Relaxed structures from a DFT study of Ta((CH3)3CNH2)(NH2) adsorbed on N-terminated ε-TaN(10-11)

They can include metastable forms and reference structures, such as a clean host or a free molecule. Learned potentials proposed many of the starting structures, and made any amorphous part.

A slab (C4H13N50Ta49), relaxed in rev-vdW-DF2 with the first 56 atoms held:
116
Lattice="10.7408 0 0 0 10.4199 0 0 0 27.5" pbc="T T F"
N 3.712 1.023 6
N 9.083 3.628 6
N 3.712 6.233 6
N 9.083 8.838 6
Ta 5.541 0 6.553
Ta 0.17 2.605 6.553
Ta 5.541 5.21 6.553
Ta 0.17 7.815 6.553
Ta 2.224 0 6.961
N 7.594 0.559 6.961
Ta 7.594 2.605 6.961
N 2.224 3.164 6.961
Ta 2.224 5.21 6.961
N 7.594 5.769 6.961
Ta 7.594 7.815 6.961
N 2.224 8.374 6.961
Ta 9.648 0 7.369
Ta 4.277 2.605 7.369
Ta 9.648 5.21 7.369
Ta 4.277 7.815 7.369
N 0.735 1.023 7.922
N 6.106 3.628 7.922
N 0.735 6.233 7.922
N 6.106 8.838 7.922
N 5.292 1.023 8.447
N 10.662 3.628 8.447
N 5.292 6.233 8.447
N 10.662 8.838 8.447
Ta 7.12 0 9
Ta 1.75 2.605 9
Ta 7.12 5.21 9
Ta 1.75 7.815 9
Ta 3.803 0 9.408
N 9.174 0.559 9.408
Ta 9.174 2.605 9.408
N 3.803 3.164 9.408
Ta 3.803 5.21 9.408
N 9.174 5.769 9.408
Ta 9.174 7.815 9.408
N 3.803 8.374 9.408
Ta 0.486 0 9.816
Ta 5.857 2.605 9.816
Ta 0.486 5.21 9.816
Ta 5.857 7.815 9.816
N 2.315 1.023 10.369
N 7.685 3.628 10.369
N 2.315 6.233 10.369
N 7.685 8.838 10.369
N 6.872 1.023 10.894
N 1.501 3.628 10.894
N 6.872 6.233 10.894
N 1.501 8.838 10.894
Ta 8.7 0 11.447
Ta 3.33 2.605 11.447
Ta 8.7 5.21 11.447
Ta 3.33 7.815 11.447
N 5.378 3.152 11.849
Ta 5.385 5.194 11.85
N 0.022 5.774 11.84
N 0.014 0.561 11.861
Ta 0.023 2.602 11.865
Ta 0.018 7.808 11.856
N 5.381 8.357 11.86
Ta 5.396 10.396 11.85
Ta 2.072 0 12.27
Ta 7.428 2.597 12.263
Ta 2.076 5.2 12.275
Ta 7.435 7.821 12.265
N 3.914 1.009 12.789
N 9.252 3.627 12.785
N 3.901 6.222 12.803
N 9.272 8.841 12.805
N 8.419 1.01 13.343
N 3.057 3.584 13.344
N 8.399 6.223 13.331
N 3.038 8.812 13.334
Ta 10.342 0.032 13.944
Ta 4.981 2.588 13.922
Ta 10.27 5.244 13.883
Ta 4.984 7.799 13.939
N 1.654 0.585 14.341
Ta 1.54 2.599 14.316
N 6.993 3.155 14.346
Ta 6.865 5.181 14.259
N 1.615 5.806 14.296
Ta 1.49 7.845 14.296
N 7.003 8.398 14.323
Ta 6.874 10.41 14.274
Ta 3.726 0.019 14.597
Ta 9.07 2.659 14.586
Ta 9.094 7.854 14.603
Ta 3.697 5.16 14.682
N 5.418 6.17 15.137
N 5.38 0.96 15.171
N 0 8.828 15.172
N 10.709 3.653 15.315
Ta 1.16 4.976 16.159
N 3.131 5.477 16.838
H 3.439 6.441 17.018
H 8.965 5.166 17.334
H 3.716 4.847 17.395
H 0.322 3.252 18.149
H 10.671 6.856 18.124
H 8.674 3.672 18.272
N 0.593 4.238 18.282
C 8.931 4.742 18.352
H 1.454 4.22 18.844
H 8.122 5.244 18.903
C 10.259 4.939 19.081
C 10.634 6.421 19.138
H 0.876 6.567 19.615
H 9.886 6.981 19.718
H 9.963 3.261 20.444
C 10.202 4.335 20.486
H 0.422 4.458 21.011
H 9.425 4.831 21.086

A slab (C4H13N50Ta49), relaxed in rev-vdW-DF2 with the first 56 atoms held:
116
Lattice="10.7408 0 0 0 10.4199 0 0 0 27.5" pbc="T T F"
N 3.712 1.023 6
N 9.083 3.628 6
N 3.712 6.233 6
N 9.083 8.838 6
Ta 5.541 0 6.553
Ta 0.17 2.605 6.553
Ta 5.541 5.21 6.553
Ta 0.17 7.815 6.553
Ta 2.224 0 6.961
N 7.594 0.559 6.961
Ta 7.594 2.605 6.961
N 2.224 3.164 6.961
Ta 2.224 5.21 6.961
N 7.594 5.769 6.961
Ta 7.594 7.815 6.961
N 2.224 8.374 6.961
Ta 9.648 0 7.369
Ta 4.277 2.605 7.369
Ta 9.648 5.21 7.369
Ta 4.277 7.815 7.369
N 0.735 1.023 7.922
N 6.106 3.628 7.922
N 0.735 6.233 7.922
N 6.106 8.838 7.922
N 5.292 1.023 8.447
N 10.662 3.628 8.447
N 5.292 6.233 8.447
N 10.662 8.838 8.447
Ta 7.12 0 9
Ta 1.75 2.605 9
Ta 7.12 5.21 9
Ta 1.75 7.815 9
Ta 3.803 0 9.408
N 9.174 0.559 9.408
Ta 9.174 2.605 9.408
N 3.803 3.164 9.408
Ta 3.803 5.21 9.408
N 9.174 5.769 9.408
Ta 9.174 7.815 9.408
N 3.803 8.374 9.408
Ta 0.486 0 9.816
Ta 5.857 2.605 9.816
Ta 0.486 5.21 9.816
Ta 5.857 7.815 9.816
N 2.315 1.023 10.369
N 7.685 3.628 10.369
N 2.315 6.233 10.369
N 7.685 8.838 10.369
N 6.872 1.023 10.894
N 1.501 3.628 10.894
N 6.872 6.233 10.894
N 1.501 8.838 10.894
Ta 8.7 0 11.447
Ta 3.33 2.605 11.447
Ta 8.7 5.21 11.447
Ta 3.33 7.815 11.447
N 5.392 8.389 11.835
Ta 5.385 0.003 11.855
N 0.008 0.542 11.864
Ta 0.027 2.579 11.85
N 5.383 3.164 11.855
Ta 5.392 5.205 11.861
N 0.015 5.759 11.854
Ta 0.015 7.803 11.854
Ta 2.057 0.003 12.27
Ta 7.44 2.598 12.271
Ta 2.068 5.205 12.272
Ta 7.449 7.806 12.252
N 3.895 1.028 12.807
N 9.285 3.609 12.789
N 3.897 6.243 12.788
N 9.268 8.834 12.789
N 8.391 0.982 13.343
N 8.445 6.181 13.334
N 3.028 8.832 13.334
N 3.055 3.619 13.352
Ta 4.976 2.64 13.94
Ta 10.368 5.183 13.924
Ta 4.915 7.878 13.877
Ta 10.33 10.394 13.948
N 6.978 8.379 14.21
N 1.618 0.58 14.325
Ta 1.509 2.59 14.27
N 7.022 3.193 14.331
Ta 6.903 5.202 14.28
N 1.652 5.782 14.34
Ta 1.49 7.795 14.285
Ta 6.903 0.03 14.415
Ta 3.715 0.047 14.604
Ta 9.098 2.615 14.594
Ta 3.77 5.297 14.592
Ta 9.061 7.755 14.661
N 5.325 1.048 15.185
N 0.014 3.559 15.166
N 10.737 8.748 15.169
N 5.424 6.297 15.308
Ta 6.636 7.792 16.124
N 6.903 9.772 16.739
H 7.806 10.104 17.09
H 6.158 10.388 17.081
H 6.793 5.519 17.546
H 4.22 7.205 17.898
H 4.319 5.432 18.041
N 6.834 6.45 17.987
H 7.799 6.537 18.334
C 4.452 6.378 18.589
C 5.872 6.494 19.147
H 5.861 8.674 19.193
H 3.723 6.403 19.412
H 6.054 4.362 19.568
C 6.067 7.829 19.865
C 6.175 5.324 20.089
H 7.098 7.932 20.239
H 7.205 5.383 20.475
H 5.386 7.896 20.725
H 5.489 5.333 20.948

A slab (C4H13N50Ta49), relaxed in rev-vdW-DF2 with the first 56 atoms held:
116
Lattice="10.7408 0 0 0 10.4199 0 0 0 27.5" pbc="T T F"
N 3.712 1.023 6
N 9.083 3.628 6
N 3.712 6.233 6
N 9.083 8.838 6
Ta 5.541 0 6.553
Ta 0.17 2.605 6.553
Ta 5.541 5.21 6.553
Ta 0.17 7.815 6.553
Ta 2.224 0 6.961
N 7.594 0.559 6.961
Ta 7.594 2.605 6.961
N 2.224 3.164 6.961
Ta 2.224 5.21 6.961
N 7.594 5.769 6.961
Ta 7.594 7.815 6.961
N 2.224 8.374 6.961
Ta 9.648 0 7.369
Ta 4.277 2.605 7.369
Ta 9.648 5.21 7.369
Ta 4.277 7.815 7.369
N 0.735 1.023 7.922
N 6.106 3.628 7.922
N 0.735 6.233 7.922
N 6.106 8.838 7.922
N 5.292 1.023 8.447
N 10.662 3.628 8.447
N 5.292 6.233 8.447
N 10.662 8.838 8.447
Ta 7.12 0 9
Ta 1.75 2.605 9
Ta 7.12 5.21 9
Ta 1.75 7.815 9
Ta 3.803 0 9.408
N 9.174 0.559 9.408
Ta 9.174 2.605 9.408
N 3.803 3.164 9.408
Ta 3.803 5.21 9.408
N 9.174 5.769 9.408
Ta 9.174 7.815 9.408
N 3.803 8.374 9.408
Ta 0.486 0 9.816
Ta 5.857 2.605 9.816
Ta 0.486 5.21 9.816
Ta 5.857 7.815 9.816
N 2.315 1.023 10.369
N 7.685 3.628 10.369
N 2.315 6.233 10.369
N 7.685 8.838 10.369
N 6.872 1.023 10.894
N 1.501 3.628 10.894
N 6.872 6.233 10.894
N 1.501 8.838 10.894
Ta 8.7 0 11.447
Ta 3.33 2.605 11.447
Ta 8.7 5.21 11.447
Ta 3.33 7.815 11.447
N 0.007 0.547 11.849
Ta 0.015 2.589 11.85
N 5.392 3.17 11.84
Ta 5.388 5.203 11.856
N 0.011 5.752 11.86
Ta 0.025 7.791 11.85
N 5.384 8.376 11.861
Ta 5.393 10.416 11.865
Ta 7.446 2.595 12.274
Ta 2.065 5.216 12.265
Ta 7.442 7.815 12.27
Ta 2.058 10.412 12.263
N 3.882 1.022 12.785
N 9.271 3.617 12.803
N 3.901 6.237 12.805
N 9.284 8.824 12.789
N 8.427 0.979 13.344
N 3.028 3.618 13.331
N 8.408 6.207 13.334
N 3.049 8.825 13.343
Ta 4.899 2.639 13.883
Ta 10.354 5.194 13.94
Ta 4.972 7.847 13.944
Ta 10.351 10.403 13.922
N 1.623 0.55 14.345
Ta 1.495 2.576 14.259
N 6.985 3.201 14.293
Ta 6.861 5.239 14.296
N 1.633 5.793 14.323
Ta 1.504 7.805 14.274
N 7.024 8.4 14.341
Ta 6.909 10.414 14.315
Ta 3.699 0.054 14.587
Ta 3.724 5.249 14.604
Ta 9.097 7.834 14.597
Ta 9.067 2.555 14.682
N 0.047 3.565 15.137
N 5.37 6.223 15.172
N 0.009 8.774 15.171
N 5.339 1.049 15.314
Ta 6.528 2.374 16.159
N 8.498 2.875 16.837
H 8.805 3.839 17.017
H 9.079 2.246 17.399
H 3.646 2.735 17.418
H 5.569 0.657 18.102
H 5.511 4.277 18.173
N 5.948 1.601 18.265
H 3.24 1.282 18.373
C 3.607 2.32 18.439
H 6.816 1.468 18.8
H 2.874 2.901 19.017
C 4.974 2.383 19.117
C 5.484 3.825 19.18
H 6.497 3.873 19.61
H 4.816 4.436 19.804
H 4.584 0.715 20.467
C 4.917 1.763 20.515
H 5.904 1.792 21.004
H 4.209 2.313 21.151

A slab (C4H13N50Ta49), relaxed in rev-vdW-DF2 with the first 56 atoms held:
116
Lattice="10.7408 0 0 0 10.4199 0 0 0 27.5" pbc="T T F"
N 3.712 1.023 6
N 9.083 3.628 6
N 3.712 6.233 6
N 9.083 8.838 6
Ta 5.541 0 6.553
Ta 0.17 2.605 6.553
Ta 5.541 5.21 6.553
Ta 0.17 7.815 6.553
Ta 2.224 0 6.961
N 7.594 0.559 6.961
Ta 7.594 2.605 6.961
N 2.224 3.164 6.961
Ta 2.224 5.21 6.961
N 7.594 5.769 6.961
Ta 7.594 7.815 6.961
N 2.224 8.374 6.961
Ta 9.648 0 7.369
Ta 4.277 2.605 7.369
Ta 9.648 5.21 7.369
Ta 4.277 7.815 7.369
N 0.735 1.023 7.922
N 6.106 3.628 7.922
N 0.735 6.233 7.922
N 6.106 8.838 7.922
N 5.292 1.023 8.447
N 10.662 3.628 8.447
N 5.292 6.233 8.447
N 10.662 8.838 8.447
Ta 7.12 0 9
Ta 1.75 2.605 9
Ta 7.12 5.21 9
Ta 1.75 7.815 9
Ta 3.803 0 9.408
N 9.174 0.559 9.408
Ta 9.174 2.605 9.408
N 3.803 3.164 9.408
Ta 3.803 5.21 9.408
N 9.174 5.769 9.408
Ta 9.174 7.815 9.408
N 3.803 8.374 9.408
Ta 0.486 0 9.816
Ta 5.857 2.605 9.816
Ta 0.486 5.21 9.816
Ta 5.857 7.815 9.816
N 2.315 1.023 10.369
N 7.685 3.628 10.369
N 2.315 6.233 10.369
N 7.685 8.838 10.369
N 6.872 1.023 10.894
N 1.501 3.628 10.894
N 6.872 6.233 10.894
N 1.501 8.838 10.894
Ta 8.7 0 11.447
Ta 3.33 2.605 11.447
Ta 8.7 5.21 11.447
Ta 3.33 7.815 11.447
N 0.007 5.756 11.849
Ta 0.015 7.799 11.85
N 5.392 8.379 11.84
N 0.011 0.542 11.86
Ta 0.026 2.581 11.85
N 5.385 3.167 11.861
Ta 5.393 5.207 11.866
Ta 5.388 10.413 11.856
Ta 2.065 0.007 12.265
Ta 7.442 2.605 12.27
Ta 2.058 5.202 12.263
Ta 7.446 7.805 12.275
N 3.901 1.026 12.805
N 9.284 3.614 12.789
N 3.882 6.232 12.785
N 9.271 8.827 12.803
N 8.408 0.998 13.334
N 3.049 3.615 13.343
N 8.427 6.189 13.344
N 3.028 8.828 13.331
Ta 4.972 2.637 13.944
Ta 10.351 5.193 13.922
Ta 4.899 7.849 13.883
Ta 10.354 10.404 13.939
Ta 6.861 0.03 14.295
N 1.633 0.583 14.323
Ta 1.504 2.596 14.274
N 7.024 3.19 14.341
Ta 6.91 5.204 14.316
N 1.622 5.76 14.345
Ta 1.495 7.786 14.258
N 6.986 8.411 14.295
Ta 3.724 0.039 14.603
Ta 9.097 2.624 14.597
Ta 3.7 5.263 14.586
Ta 9.067 7.765 14.682
N 0.048 8.775 15.137
N 5.37 1.013 15.172
N 0.009 3.565 15.171
N 5.337 6.258 15.317
Ta 6.53 7.582 16.157
N 8.501 8.084 16.837
H 8.811 9.048 17.018
H 3.579 7.775 17.313
H 9.082 7.454 17.398
H 5.28 9.499 18.054
H 5.67 5.897 18.175
H 3.287 6.315 18.301
N 5.948 6.883 18.289
C 3.544 7.387 18.344
H 6.805 6.871 18.856
H 2.735 7.907 18.876
C 4.872 7.608 19.066
C 5.245 9.092 19.08
H 6.228 9.253 19.551
H 4.497 9.667 19.645
H 4.572 5.975 20.482
C 4.817 7.048 20.49
H 5.78 7.183 21.008
H 4.044 7.567 21.075

A slab (C4H13N50Ta49), relaxed in rev-vdW-DF2 with the first 56 atoms held:
116
Lattice="10.7408 0 0 0 10.4199 0 0 0 27.5" pbc="T T F"
N 3.712 1.023 6
N 9.083 3.628 6
N 3.712 6.233 6
N 9.083 8.838 6
Ta 5.541 0 6.553
Ta 0.17 2.605 6.553
Ta 5.541 5.21 6.553
Ta 0.17 7.815 6.553
Ta 2.224 0 6.961
N 7.594 0.559 6.961
Ta 7.594 2.605 6.961
N 2.224 3.164 6.961
Ta 2.224 5.21 6.961
N 7.594 5.769 6.961
Ta 7.594 7.815 6.961
N 2.224 8.374 6.961
Ta 9.648 0 7.369
Ta 4.277 2.605 7.369
Ta 9.648 5.21 7.369
Ta 4.277 7.815 7.369
N 0.735 1.023 7.922
N 6.106 3.628 7.922
N 0.735 6.233 7.922
N 6.106 8.838 7.922
N 5.292 1.023 8.447
N 10.662 3.628 8.447
N 5.292 6.233 8.447
N 10.662 8.838 8.447
Ta 7.12 0 9
Ta 1.75 2.605 9
Ta 7.12 5.21 9
Ta 1.75 7.815 9
Ta 3.803 0 9.408
N 9.174 0.559 9.408
Ta 9.174 2.605 9.408
N 3.803 3.164 9.408
Ta 3.803 5.21 9.408
N 9.174 5.769 9.408
Ta 9.174 7.815 9.408
N 3.803 8.374 9.408
Ta 0.486 0 9.816
Ta 5.857 2.605 9.816
Ta 0.486 5.21 9.816
Ta 5.857 7.815 9.816
N 2.315 1.023 10.369
N 7.685 3.628 10.369
N 2.315 6.233 10.369
N 7.685 8.838 10.369
N 6.872 1.023 10.894
N 1.501 3.628 10.894
N 6.872 6.233 10.894
N 1.501 8.838 10.894
Ta 8.7 0 11.447
Ta 3.33 2.605 11.447
Ta 8.7 5.21 11.447
Ta 3.33 7.815 11.447
N 0.008 5.756 11.848
Ta 0.015 7.799 11.85
N 5.392 8.379 11.841
N 0.011 0.541 11.86
Ta 0.025 2.58 11.85
N 5.385 3.166 11.86
Ta 5.393 5.207 11.865
Ta 5.389 10.413 11.857
Ta 2.065 0.006 12.266
Ta 7.443 2.605 12.27
Ta 2.058 5.202 12.262
Ta 7.447 7.805 12.274
N 3.901 1.026 12.805
N 9.284 3.614 12.789
N 3.881 6.232 12.783
N 9.272 8.827 12.803
N 8.408 0.997 13.334
N 3.048 3.615 13.342
N 8.429 6.19 13.341
N 3.03 8.828 13.335
Ta 4.971 2.637 13.943
Ta 10.351 5.194 13.922
Ta 4.898 7.846 13.881
Ta 10.355 10.404 13.94
Ta 6.861 0.03 14.296
N 1.633 0.584 14.323
Ta 1.504 2.596 14.274
N 7.024 3.191 14.341
Ta 6.911 5.205 14.309
N 1.621 5.759 14.343
Ta 1.495 7.785 14.264
N 6.989 8.406 14.302
Ta 3.725 0.041 14.606
Ta 9.097 2.624 14.597
Ta 3.698 5.264 14.584
Ta 9.069 7.765 14.682
N 0.049 8.777 15.139
N 5.373 1.017 15.17
N 0.009 3.564 15.172
N 5.345 6.253 15.307
Ta 6.516 7.592 16.152
N 8.488 8.103 16.827
H 8.797 9.068 16.999
H 5.218 4.735 17.43
H 9.052 7.479 17.41
H 7.593 5.388 18.006
H 4.684 7.537 18.197
N 5.685 7.308 18.291
H 3.861 5.306 18.441
C 4.912 4.972 18.46
H 6.085 8.076 18.847
H 4.956 4.043 19.047
C 7.279 5.587 19.045
C 5.815 6.028 19.094
H 7.943 6.356 19.471
H 7.412 4.663 19.625
C 5.381 6.308 20.536
H 4.334 6.647 20.574
H 6.015 7.08 20.999
H 5.463 5.396 21.145
